Relaxed point defects in CdMg7Cu8P8 (Pm)

Each is one defect in a periodic cell, named by the atoms that it adds and removes. Nearby atoms may have rearranged, and its site needn't be the most stable one. Unless it was free, the lattice is the bulk crystal's, which may come from another functional.

Cd in place of one P atom (Cd5Cu32Mg28P31, charge -1), loosely relaxed in r2SCAN:
96
Lattice="-0.0285 7.694 -7.0894 -0.0285 -7.694 -7.0894 -13.0837 0 -0.0069" pbc="T T T"
Cu -5.781 -0.007 -13.753
Cu -12.333 0.032 -13.687
P -8.188 0.003 -13.335
P -1.681 0.03 -13.29
Mg -6.795 -1.93 -11.911
Mg -0.291 -1.875 -11.889
Mg -6.762 1.915 -11.921
Mg -0.271 1.909 -11.841
P -11.425 0.015 -11.457
P -4.962 -0.026 -11.508
Cu -8.969 -0.022 -11.092
Cu -2.588 -0.006 -11.074
Cu -10.447 1.916 -10.301
Cu -10.657 -1.939 -10.191
Cu -4.184 -1.933 -10.177
Cu -4.231 1.925 -10.203
P -8.248 -1.928 -9.77
P -1.769 -1.921 -9.779
P -8.152 1.913 -9.788
P -1.863 1.912 -9.803
Cd -12.889 -3.852 -9.378
Mg -6.375 -0.012 -9.355
Mg -6.378 3.849 -9.357
Mg -6.383 -3.85 -9.349
Cd -12.918 0.004 -9.269
Cd -12.963 3.85 -9.268
Mg -3.078 -3.862 -8.362
Mg -9.649 -0.023 -8.353
Mg -3.115 -0.004 -8.35
Mg -3.127 3.848 -8.351
Mg -9.634 3.865 -8.359
Mg -9.63 -3.875 -8.345
P -11.448 -5.771 -7.885
P -4.962 -5.774 -7.937
P -4.975 -1.939 -7.942
Cd -11.568 1.929 -7.863
P -4.981 1.917 -7.937
P -4.988 5.775 -7.949
P -11.465 5.869 -7.869
P -11.435 -2.052 -7.846
Cu -7.379 -5.774 -7.54
Cu -0.843 -5.761 -7.525
Cu -0.894 -2.015 -7.521
Cu -7.384 -1.942 -7.529
Cu -7.351 1.922 -7.527
Cu -1.081 1.933 -7.525
Cu -7.4 5.78 -7.54
Cu -0.918 5.855 -7.52
Cu -5.743 -3.859 -6.654
Cu -5.742 -0.015 -6.651
Cu -12.298 -3.9 -6.572
Cu -12.42 -0.172 -6.607
Cu -5.736 3.852 -6.645
Cu -12.433 4.009 -6.598
P -8.146 -3.858 -6.232
P -1.646 -3.878 -6.193
P -1.713 -0.075 -6.187
P -8.142 -0.024 -6.237
P -8.132 3.863 -6.23
P -1.728 3.926 -6.184
Mg -9.982 -5.774 -5.818
Mg -3.501 -5.771 -5.793
Mg -9.996 -1.954 -5.782
Mg -3.52 -1.939 -5.805
Mg -9.879 1.932 -5.761
Mg -3.496 1.923 -5.81
Mg -10.019 5.788 -5.79
Mg -3.532 5.782 -5.806
Mg -0.231 1.924 -4.947
Mg -0.257 -1.97 -4.795
Mg -6.76 -1.926 -4.823
Mg -6.744 1.922 -4.821
P -11.402 0.015 -4.477
P -11.402 3.839 -4.464
P -4.928 -3.833 -4.418
P -4.942 0.014 -4.393
P -4.939 3.842 -4.395
P -11.398 -3.882 -4.336
Cu -2.545 -3.854 -3.971
Cu -8.928 -3.838 -3.995
Cu -9.004 -0.022 -3.995
Cu -2.564 -0.016 -3.995
Cu -8.996 3.866 -3.988
Cu -2.566 3.874 -3.986
Cu -10.643 -1.911 -3.12
Cu -4.177 -1.918 -3.1
Cu -10.63 1.923 -3.127
Cu -4.128 1.928 -3.096
P -8.226 -1.916 -2.692
P -1.758 -1.911 -2.694
P -8.214 1.918 -2.698
P -1.713 1.926 -2.733
Cd -12.868 0.013 -2.293
Mg -6.362 0 -2.263
Mg -9.626 0.017 -1.262
Mg -3.06 0.014 -1.274

Cd in place of one P atom (Cd5Cu32Mg28P31, charge +2, atomic moments summing to 0.5 μB), relaxed in r2SCAN:
96
Lattice="-0.0285 7.694 -7.0894 -0.0285 -7.694 -7.0894 -13.0837 0 -0.0069" pbc="T T T"
Cu -12.325 0.026 -13.688
Cu -5.768 -0.001 -13.744
P -8.178 -0.001 -13.333
P -1.676 0.014 -13.296
Mg -6.777 -1.924 -11.92
Mg -0.293 -1.856 -11.884
Mg -6.794 1.919 -11.918
Mg -0.285 1.926 -11.888
P -4.953 -0.007 -11.497
P -11.413 0.029 -11.439
Cu -8.954 -0.012 -11.095
Cu -2.572 0.005 -11.078
Cu -10.528 1.934 -10.316
Cu -10.653 -1.938 -10.198
Cu -4.204 -1.929 -10.191
Cu -4.273 1.922 -10.205
P -8.237 -1.941 -9.783
P -1.8 -1.945 -9.805
P -1.837 1.932 -9.802
P -8.251 1.915 -9.744
Cd -12.943 -3.865 -9.374
Mg -6.37 -3.858 -9.352
Cd -12.984 3.901 -9.366
Cd -12.99 -0.04 -9.332
Mg -6.385 -0.014 -9.349
Mg -6.386 3.857 -9.346
Mg -9.623 -3.865 -8.352
Mg -3.117 -3.869 -8.37
Mg -9.578 -0.103 -8.39
Mg -3.166 -0.025 -8.37
Mg -9.592 3.929 -8.373
Mg -3.158 3.861 -8.369
P -11.457 -5.779 -7.877
P -4.983 -5.775 -7.947
P -11.459 -1.977 -7.855
P -4.995 -1.936 -7.943
Cd -11.609 1.927 -7.877
P -4.997 1.919 -7.942
P -11.476 5.811 -7.861
P -4.986 5.773 -7.939
Cu -7.39 -5.773 -7.542
Cu -0.871 -5.777 -7.543
Cu -0.924 -1.998 -7.541
Cu -7.392 -1.929 -7.532
Cu -7.366 1.931 -7.516
Cu -1.192 1.89 -7.535
Cu -7.392 5.772 -7.531
Cu -0.912 5.836 -7.521
Cu -5.743 -0.007 -6.653
Cu -12.302 -3.885 -6.608
Cu -5.743 -3.859 -6.647
Cu -12.375 -0.191 -6.588
Cu -5.736 3.848 -6.642
Cu -12.348 4.044 -6.56
P -1.656 -3.868 -6.21
P -8.146 -3.85 -6.238
P -1.67 -0.051 -6.219
P -8.168 0.005 -6.246
P -1.628 3.845 -6.245
P -8.152 3.855 -6.23
Mg -9.958 -5.772 -5.834
Mg -3.521 -5.774 -5.81
Mg -9.971 -1.944 -5.787
Mg -3.532 -1.95 -5.814
Mg -3.537 1.914 -5.806
Mg -9.975 5.787 -5.785
Mg -3.519 5.788 -5.811
Mg -9.896 1.938 -5.692
Mg -0.234 1.909 -4.882
Mg -0.277 -1.981 -4.805
Mg -6.758 -1.927 -4.828
Mg -6.742 1.926 -4.821
P -11.388 -3.862 -4.368
P -4.929 -3.845 -4.407
P -11.393 0.011 -4.442
P -4.928 -0.001 -4.409
P -11.403 3.851 -4.428
P -4.906 3.851 -4.415
Cu -2.549 -3.851 -3.988
Cu -8.921 -3.843 -3.995
Cu -8.984 -0.018 -3.99
Cu -2.546 -0.01 -4.019
Cu -2.521 3.837 -4.043
Cu -8.987 3.862 -3.978
Cu -10.635 -1.898 -3.127
Cu -4.186 -1.919 -3.105
Cu -10.645 1.932 -3.087
Cu -4.167 1.921 -3.112
P -8.221 -1.909 -2.692
P -1.776 -1.907 -2.702
P -8.222 1.923 -2.703
P -1.753 1.918 -2.732
Cd -12.91 0.014 -2.294
Mg -6.352 0.003 -2.263
Mg -9.599 0.013 -1.27
Mg -3.088 0.016 -1.272

Cd in place of one Cu atom (Cd5Cu31Mg28P32, charge +1), loosely relaxed in r2SCAN:
96
Lattice="-0.0285 7.694 -7.0894 -0.0285 -7.694 -7.0894 -13.0837 0 -0.0069" pbc="T T T"
Cu -12.334 -0.01 -13.743
Cu -5.798 0.002 -13.737
P -8.194 -0.004 -13.312
P -1.674 -0.007 -13.323
Mg -0.219 1.919 -11.954
Mg -6.805 -1.924 -11.902
Mg -0.268 -1.907 -11.916
Mg -6.797 1.919 -11.907
P -11.407 -0.007 -11.538
P -4.961 -0.001 -11.494
Cu -9.006 -0.01 -11.062
Cu -2.585 -0.03 -11.112
Cu -10.622 -1.934 -10.179
Cu -4.221 -1.927 -10.189
Cu -10.611 1.922 -10.196
Cu -4.218 1.927 -10.193
P -1.811 1.929 -9.94
P -8.239 -1.93 -9.762
P -1.79 -1.911 -9.799
P -8.224 1.917 -9.763
Cd -12.939 -3.842 -9.357
Cd -12.853 -0.096 -9.435
Cd -12.861 3.956 -9.434
Mg -6.393 -3.854 -9.339
Mg -6.389 -0.001 -9.347
Mg -6.388 3.847 -9.345
Mg -3.123 -3.842 -8.353
Mg -3.168 -0.063 -8.375
Mg -3.169 3.918 -8.375
Mg -9.63 -3.853 -8.339
Mg -9.591 -0.024 -8.346
Mg -9.594 3.864 -8.347
P -11.462 -5.774 -7.88
P -4.985 -5.769 -7.921
P -11.444 -1.935 -7.88
P -4.999 -1.933 -7.935
P -11.377 1.914 -7.908
P -4.956 1.924 -7.933
P -11.445 5.767 -7.88
P -5.001 5.781 -7.936
Cd -0.907 1.929 -7.579
Cu -7.397 -5.763 -7.516
Cu -0.871 -5.768 -7.532
Cu -7.401 -1.929 -7.517
Cu -0.853 -1.917 -7.547
Cu -7.38 1.93 -7.517
Cu -7.402 5.765 -7.516
Cu -0.855 5.778 -7.547
Cu -5.767 -3.853 -6.637
Cu -12.305 -3.849 -6.642
Cu -12.262 -0.054 -6.617
Cu -5.762 -0.002 -6.65
Cu -5.76 3.845 -6.637
Cu -12.249 3.877 -6.62
P -8.166 -3.848 -6.217
P -1.646 -3.838 -6.233
P -1.686 -0.078 -6.168
P -8.162 -0.001 -6.21
P -8.162 3.841 -6.209
P -1.687 3.927 -6.172
Mg -9.985 -5.777 -5.798
Mg -3.496 -5.771 -5.807
Mg -3.557 -1.955 -5.803
Mg -9.992 -1.926 -5.778
Mg -9.992 1.915 -5.763
Mg -3.567 1.926 -5.76
Mg -9.991 5.76 -5.78
Mg -3.557 5.8 -5.802
Mg -6.777 -1.927 -4.812
Mg -0.241 -1.949 -4.825
Mg -6.778 1.921 -4.807
Mg -0.207 1.919 -4.713
P -11.379 -3.855 -4.44
P -4.932 -3.845 -4.405
P -11.404 -0.009 -4.403
P -4.938 0.002 -4.4
P -11.407 3.843 -4.404
P -4.936 3.851 -4.397
Cu -8.977 -3.852 -3.97
Cu -2.556 -3.815 -4.02
Cu -8.992 -0.002 -3.958
Cu -2.57 -0.001 -3.975
Cu -8.994 3.839 -3.964
Cu -2.56 3.847 -3.97
Cu -10.592 -1.924 -3.089
Cu -4.196 -1.912 -3.103
Cu -10.606 1.928 -3.076
Cu -4.192 1.933 -3.077
P -8.21 -1.926 -2.671
P -1.764 -1.922 -2.711
P -8.214 1.921 -2.669
P -1.777 1.927 -2.693
Cd -12.909 0.006 -2.272
Mg -6.366 0.008 -2.251
Mg -9.603 0.005 -1.251
Mg -3.097 0.002 -1.265

Cu in place of one Cd atom (Cd7Cu65Mg56P64, charge -1), relaxed in r2SCAN:
192
Lattice="-13.0837 -7.694 -0.0069 13.0837 -7.694 0.0069 0.057 -7.694 14.1787" pbc="T T T"
Cu -5.732 -11.541 0.435
Cu -5.715 -7.695 0.433
Cu 7.36 -7.696 0.45
Cu -5.732 -3.853 0.435
Cu 0.803 -11.558 0.471
Cu -12.269 -7.693 0.458
Cu 0.803 -7.695 0.454
Cu 0.801 -3.83 0.474
P -1.614 -11.549 0.889
P 4.936 -11.546 0.892
P -8.126 -7.695 0.867
P -1.618 -7.694 0.874
P 4.943 -7.695 0.894
P 11.468 -7.694 0.879
P -1.614 -3.839 0.889
P 4.936 -3.844 0.893
Mg -3.468 -13.468 1.296
Mg 3.092 -13.488 1.33
Mg -9.992 -9.596 1.323
Mg -3.469 -9.632 1.284
Mg 3.102 -9.623 1.324
Mg 9.615 -9.616 1.303
Mg -3.468 -5.758 1.283
Mg 3.102 -5.766 1.325
Mg -6.734 -9.618 2.273
Mg -0.219 -9.628 2.276
Mg 6.351 -9.618 2.289
Mg -6.734 -5.772 2.273
Mg -0.218 -5.762 2.276
Mg 6.351 -5.773 2.29
Mg -0.2 -13.549 2.352
Mg -0.201 -1.838 2.353
P 1.702 -15.389 2.71
P 8.175 -11.552 2.677
P -4.91 -11.532 2.67
P 1.707 -11.543 2.68
P -4.888 -7.694 2.673
P 1.708 -7.695 2.67
P 8.199 -7.694 2.687
P 1.707 -3.845 2.681
Cu -2.47 -15.389 3.106
Cu -2.514 -11.565 3.11
Cu -8.963 -11.541 3.138
Cu 4.12 -11.546 3.144
Cu -8.93 -7.696 3.11
Cu -2.507 -7.696 3.091
Cu 4.122 -7.695 3.146
Cu -2.513 -3.825 3.109
Cu -4.136 -13.455 3.985
Cu 2.521 -13.472 3.997
Cu -10.56 -9.611 3.991
Cu -4.133 -9.623 3.981
Cu 2.515 -9.62 4.008
Cu 8.948 -9.627 3.992
Cu -4.132 -5.766 3.98
Cu 2.514 -5.766 4.009
P -1.73 -13.489 4.388
P 4.923 -13.47 4.434
P -8.16 -9.614 4.427
P -1.724 -9.62 4.391
P 4.913 -9.62 4.437
P 11.354 -9.596 4.396
P -1.723 -5.772 4.39
P 4.913 -5.771 4.438
Cd 0.195 -11.586 4.805
Mg -6.317 -11.546 4.837
Mg 6.767 -11.538 4.843
Mg -6.301 -7.695 4.833
Cd 0.216 -7.696 4.812
Mg 6.778 -7.695 4.845
Cd 0.195 -3.805 4.805
Cu 1.023 -15.392 4.94
Mg -2.973 -15.389 5.79
Mg 3.578 -15.389 5.847
Mg -3.037 -11.573 5.8
Mg 3.492 -11.561 5.845
Mg -9.591 -11.522 5.839
Mg 10.047 -11.512 5.806
Mg -3.042 -7.696 5.812
Mg 3.508 -7.695 5.852
P -4.917 -13.473 6.243
P 8.175 -13.463 6.245
P -4.909 -9.622 6.238
P 8.166 -9.613 6.249
P 1.675 -17.292 6.283
P 1.676 -13.489 6.282
P 1.689 -9.627 6.298
P 1.689 -5.764 6.299
Cu -0.772 -17.253 6.588
Cu -0.766 -13.535 6.582
Cu -0.797 -9.624 6.646
Cu -0.795 -5.766 6.645
Cu -7.336 -13.464 6.678
Cu 5.762 -13.465 6.685
Cu -7.322 -9.615 6.678
Cu 5.748 -9.618 6.685
Cu -5.699 -15.391 7.528
Cu 0.815 -15.392 7.541
Cu 0.817 -11.554 7.533
Cu -12.265 -11.534 7.53
Cu -5.698 -11.547 7.525
Cu 7.387 -11.539 7.532
Cu -5.688 -7.695 7.527
Cu 0.84 -7.696 7.542
P -1.59 -15.389 7.967
P 4.981 -15.389 7.995
P -1.595 -11.553 7.956
P -8.119 -11.536 7.969
P 4.964 -11.547 7.976
P 11.489 -11.531 7.963
P -1.588 -7.694 7.965
P 4.966 -7.695 7.984
Mg -3.442 -17.302 8.357
Mg 3.117 -17.304 8.396
Mg -9.955 -13.463 8.397
Mg -3.442 -13.476 8.358
Mg 3.117 -13.475 8.396
Mg 9.644 -13.458 8.37
Mg -3.439 -9.626 8.364
Mg 3.128 -9.622 8.404
Mg -0.201 -17.31 9.338
Mg -0.203 -13.469 9.337
Mg -6.708 -13.466 9.362
Mg 6.376 -13.462 9.375
Mg -6.708 -9.622 9.368
Mg -0.196 -9.626 9.355
Mg 6.375 -9.619 9.369
Mg -0.196 -5.766 9.356
P 1.734 -19.233 9.756
P -4.868 -15.389 9.767
P 1.74 -15.388 9.761
P 8.219 -15.388 9.774
P -4.868 -11.543 9.764
P 1.733 -11.547 9.755
P 8.216 -11.541 9.771
P 1.733 -7.695 9.765
Cu -2.482 -19.237 10.179
Cu -8.934 -15.391 10.224
Cu -2.484 -15.39 10.187
Cu 4.152 -15.39 10.238
Cu -8.934 -11.54 10.222
Cu -2.482 -11.543 10.179
Cu 4.15 -11.547 10.229
Cu -2.481 -7.696 10.184
Cu -4.108 -17.314 11.068
Cu 2.547 -17.311 11.094
Cu -10.536 -13.463 11.085
Cu -4.107 -13.464 11.068
Cu 2.547 -13.464 11.094
Cu 8.973 -13.464 11.079
Cu -4.111 -9.619 11.072
Cu 2.547 -9.619 11.092
P -1.695 -17.316 11.477
P 4.946 -17.315 11.529
P -8.138 -13.463 11.514
P -1.694 -13.464 11.479
P 4.946 -13.464 11.529
P 11.386 -13.464 11.491
P -1.698 -9.622 11.483
P 4.946 -9.621 11.521
Cd 0.252 -19.237 11.909
Mg -6.288 -15.389 11.925
Cd 0.248 -15.389 11.901
Mg 6.798 -15.389 11.936
Mg -6.285 -11.541 11.925
Cd 0.253 -11.54 11.909
Mg 6.799 -11.543 11.932
Cd 0.245 -7.695 11.912
Mg -3.012 -19.237 12.913
Mg 3.542 -19.239 12.943
Mg -9.538 -15.389 12.928
Mg -3.019 -15.389 12.906
Mg 3.541 -15.389 12.943
Mg 10.064 -15.39 12.915
Mg -3.011 -11.541 12.913
Mg 3.542 -11.538 12.943
P -4.882 -17.315 13.326
P 8.2 -17.315 13.342
P -4.881 -13.464 13.326
P 8.2 -13.465 13.342
P 1.727 -21.163 13.39
P 1.722 -17.314 13.392
P 1.721 -13.461 13.393
P 1.727 -9.613 13.39
Cu -0.771 -17.319 13.743
Cu -0.769 -13.456 13.744
Cu -0.764 -21.16 13.763
Cu -7.3 -17.313 13.761
Cu 5.782 -17.313 13.778
Cu -7.3 -13.462 13.76
Cu 5.782 -13.464 13.778
Cu -0.763 -9.614 13.762

One Cu vacancy (Cd8Cu63Mg56P64, charge -1), relaxed in r2SCAN:
191
Lattice="-13.0837 -7.694 -0.0069 13.0837 -7.694 0.0069 0.057 -7.694 14.1787" pbc="T T T"
Cu -5.734 -11.545 0.44
Cu 0.802 -11.537 0.449
Cu -12.283 -7.695 0.442
Cu -5.741 -7.699 0.43
Cu 7.351 -7.692 0.447
Cu -5.741 -3.847 0.43
Cu 0.815 -7.688 0.47
Cu 0.816 -3.847 0.468
P -1.619 -11.539 0.873
P 4.93 -11.54 0.89
P -8.154 -7.695 0.882
P -1.619 -7.699 0.852
P 4.933 -7.69 0.9
P 11.464 -7.691 0.881
P -1.619 -3.837 0.851
P 4.932 -3.85 0.899
Mg -3.477 -13.463 1.28
Mg 3.095 -13.464 1.319
Mg -9.994 -9.627 1.323
Mg -3.479 -9.623 1.275
Mg 3.09 -9.605 1.332
Mg 9.604 -9.608 1.281
Mg -3.473 -5.769 1.277
Mg 3.077 -5.77 1.342
Mg -0.219 -13.463 2.267
Mg -6.746 -9.619 2.279
Mg -0.216 -9.591 2.287
Mg 6.338 -9.615 2.287
Mg -6.748 -5.77 2.274
Mg -0.247 -5.767 2.256
Mg 6.347 -5.77 2.287
Mg -0.216 -1.946 2.287
P 1.704 -15.386 2.67
P -4.897 -11.539 2.676
P 1.704 -11.54 2.671
P 8.17 -11.529 2.668
P -4.914 -7.703 2.661
P 1.679 -7.686 2.717
P 8.186 -7.692 2.684
P 1.678 -3.851 2.716
Cu -2.536 -7.692 3.047
Cu -2.536 -3.841 3.046
Cu -2.511 -15.391 3.096
Cu -8.971 -11.544 3.145
Cu -2.51 -11.537 3.095
Cu 4.117 -11.537 3.146
Cu -8.966 -7.697 3.139
Cu 4.112 -7.689 3.153
Cu -4.194 -5.769 3.945
Cu -4.135 -13.463 3.981
Cu 2.517 -13.461 4.006
Cu -10.575 -9.626 4.005
Cu -4.132 -9.608 3.985
Cu 2.508 -9.603 4.015
Cu 8.95 -9.623 3.992
Cu 2.522 -5.766 4.026
P -1.784 -5.768 4.33
P -1.722 -13.464 4.386
P 4.914 -13.463 4.438
P -8.172 -9.618 4.432
P -1.728 -9.599 4.38
P 4.912 -9.615 4.439
P 11.356 -9.633 4.388
P 4.927 -5.769 4.437
Cd 0.215 -15.409 4.812
Mg -6.314 -11.533 4.839
Cd 0.214 -11.515 4.812
Mg 6.77 -11.536 4.844
Mg -6.313 -7.696 4.837
Mg 6.769 -7.699 4.846
Cd 0.157 -7.538 4.903
Cd 0.157 -3.999 4.903
Mg -3.045 -15.4 5.809
Mg -9.576 -11.561 5.849
Mg 10.078 -11.585 5.821
Mg -3.045 -11.526 5.809
Mg -3.004 -7.646 5.814
Mg 3.509 -15.392 5.853
Mg 3.509 -11.534 5.854
Mg 3.506 -7.67 5.857
P -4.909 -13.464 6.239
P 8.167 -13.464 6.244
P -4.907 -9.607 6.243
P 8.176 -9.626 6.25
P 1.7 -17.317 6.293
P 1.694 -13.462 6.297
P 1.699 -9.609 6.294
P 1.685 -5.767 6.345
Cu -0.777 -17.341 6.626
Cu -0.792 -13.461 6.644
Cu -0.778 -9.581 6.628
Cu -7.318 -13.461 6.678
Cu 5.751 -13.462 6.686
Cu -7.327 -9.613 6.678
Cu 5.755 -9.617 6.685
Cu -5.692 -15.393 7.524
Cu 0.841 -15.396 7.538
Cu -12.257 -11.535 7.546
Cu -5.69 -11.534 7.525
Cu 0.84 -11.53 7.539
Cu 7.391 -11.545 7.534
Cu -5.692 -7.688 7.528
Cu 0.829 -7.694 7.551
P -1.584 -15.388 7.952
P 4.969 -15.387 7.984
P -8.108 -11.539 7.974
P -1.585 -11.536 7.953
P 4.969 -11.54 7.984
P 11.495 -11.527 7.992
P -1.589 -7.703 7.986
P 4.975 -7.693 7.981
Mg -3.421 -17.328 8.366
Mg 3.124 -17.313 8.408
Mg -9.95 -13.463 8.415
Mg -3.436 -13.463 8.361
Mg 3.129 -13.464 8.408
Mg 9.682 -13.463 8.36
Mg -3.421 -9.597 8.366
Mg 3.124 -9.614 8.408
Mg -0.253 -5.769 9.206
Mg -0.189 -13.463 9.349
Mg -0.218 -17.317 9.353
Mg -6.704 -13.463 9.364
Mg 6.379 -13.464 9.375
Mg -6.706 -9.612 9.366
Mg -0.218 -9.607 9.353
Mg 6.378 -9.621 9.372
P 1.74 -19.225 9.768
P -4.863 -15.389 9.762
P 1.733 -15.386 9.762
P 8.212 -15.384 9.773
P -4.863 -11.537 9.763
P 1.733 -11.541 9.762
P 8.212 -11.543 9.774
P 1.74 -7.7 9.768
Cu -2.496 -19.203 10.194
Cu -8.929 -15.392 10.226
Cu -2.479 -15.388 10.175
Cu 4.148 -15.389 10.233
Cu -8.93 -11.537 10.227
Cu -2.48 -11.539 10.175
Cu 4.149 -11.541 10.233
Cu -2.497 -7.724 10.196
Cu -4.12 -17.308 11.074
Cu 2.546 -17.306 11.096
Cu -10.543 -13.462 11.082
Cu -4.115 -13.464 11.066
Cu 2.544 -13.462 11.095
Cu 8.975 -13.463 11.071
Cu -4.121 -9.619 11.074
Cu 2.546 -9.617 11.095
P -1.701 -17.302 11.491
P 4.944 -17.308 11.528
P -8.141 -13.464 11.517
P -1.7 -13.464 11.47
P 4.94 -13.464 11.528
P 11.387 -13.463 11.456
P -1.701 -9.625 11.491
P 4.945 -9.619 11.527
Cd 0.233 -19.25 11.88
Mg -6.293 -15.389 11.921
Cd 0.25 -15.389 11.906
Mg 6.792 -15.386 11.932
Mg -6.293 -11.539 11.921
Cd 0.25 -11.537 11.905
Mg 6.792 -11.542 11.931
Cd 0.232 -7.675 11.879
Mg -3.019 -19.241 12.9
Mg 3.533 -19.232 12.937
Mg -9.55 -15.389 12.93
Mg -3.026 -15.389 12.896
Mg 3.541 -15.386 12.943
Mg 10.065 -15.38 12.907
Mg -3.027 -11.539 12.896
Mg 3.541 -11.541 12.943
P -4.894 -17.316 13.33
P 8.189 -17.308 13.337
P -4.891 -13.465 13.327
P 8.191 -13.465 13.336
P 1.717 -21.157 13.385
P 1.722 -17.306 13.393
P 1.722 -13.463 13.394
P 1.723 -9.615 13.392
Cu -0.775 -21.156 13.728
Cu -0.765 -17.309 13.74
Cu -0.771 -13.462 13.736
Cu -0.765 -9.613 13.74
Cu -7.312 -17.315 13.768
Cu 5.773 -17.307 13.776
Cu -7.311 -13.465 13.763
Cu 5.773 -13.464 13.777
